Relaxed crystal structures

RbReN2 (Fd-3m), relaxed in r2SCAN:
{"group": "Fd-3m", "origin": 2, "cell": {"a": 8.577}, "sites": [["Rb", "8a", 0.125, 0.125, 0.125], ["Re", "8b", 0.375, 0.375, 0.375], ["N", "16d", 0.5, 0.5, 0.5]]}

RbTaN2 (Fd-3m), relaxed in r2SCAN:
{"group": "Fd-3m", "origin": 2, "cell": {"a": 8.85}, "sites": [["Rb", "8a", 0.125, 0.125, 0.125], ["Ta", "8b", 0.375, 0.375, 0.375], ["N", "16d", 0.5, 0.5, 0.5]]}

RbCrN2 (Fd-3m), relaxed in r2SCAN:
{"group": "Fd-3m", "origin": 2, "cell": {"a": 8.102}, "sites": [["Rb", "8a", 0.125, 0.125, 0.125], ["Cr", "8b", 0.375, 0.375, 0.375], ["N", "16d", 0.5, 0.5, 0.5]]}

RbLiN2 (Pmmm), relaxed in r2SCAN:
{"group": "Pmmm", "cell": {"a": 3.768, "b": 3.737, "c": 5.725}, "sites": [["Rb", "1g", 0, 0.5, 0.5], ["Li", "1b", 0.5, 0, 0], ["N", "2q", 0, 0, 0.109]]}

RbTcN2 (Fd-3m), relaxed in r2SCAN:
{"group": "Fd-3m", "origin": 2, "cell": {"a": 8.525}, "sites": [["Rb", "8a", 0.125, 0.125, 0.125], ["Tc", "8b", 0.375, 0.375, 0.375], ["N", "16d", 0.5, 0.5, 0.5]]}

NaMnN2 (I-42d), no spin, relaxed in r2SCAN:
{"group": "I-42d", "cell": {"a": 5.026, "c": 8.066}, "sites": [["Na", "4b", 0, 0, 0.5], ["Mn", "4a", 0, 0, 0], ["N", "8d", 0.1256, 0.25, 0.125]]}

RbCrN2 (Fd-3m), relaxed in PBEsol:
{"group": "Fd-3m", "origin": 2, "cell": {"a": 8.045}, "sites": [["Rb", "8a", 0.125, 0.125, 0.125], ["Cr", "8b", 0.375, 0.375, 0.375], ["N", "16d", 0.5, 0.5, 0.5]]}

RbTcN2 (Cmce), relaxed in r2SCAN:
{"group": "Cmce", "cell": {"a": 6.091, "b": 12.286, "c": 8.307}, "sites": [["Rb", "8f", 0, 0.3354, 0.0637], ["Tc", "8f", 0, 0.0467, 0.1368], ["N", "8f", 0, 0.1032, 0.9197], ["N", "8e", 0.25, 0.0836, 0.25]]}

RbNiN2 (P4/mmm), relaxed in r2SCAN:
{"group": "P4/mmm", "cell": {"a": 4.316, "c": 4.562}, "sites": [["Rb", "1d", 0.5, 0.5, 0.5], ["Ni", "1a", 0, 0, 0], ["N", "2g", 0, 0, 0.3687]]}
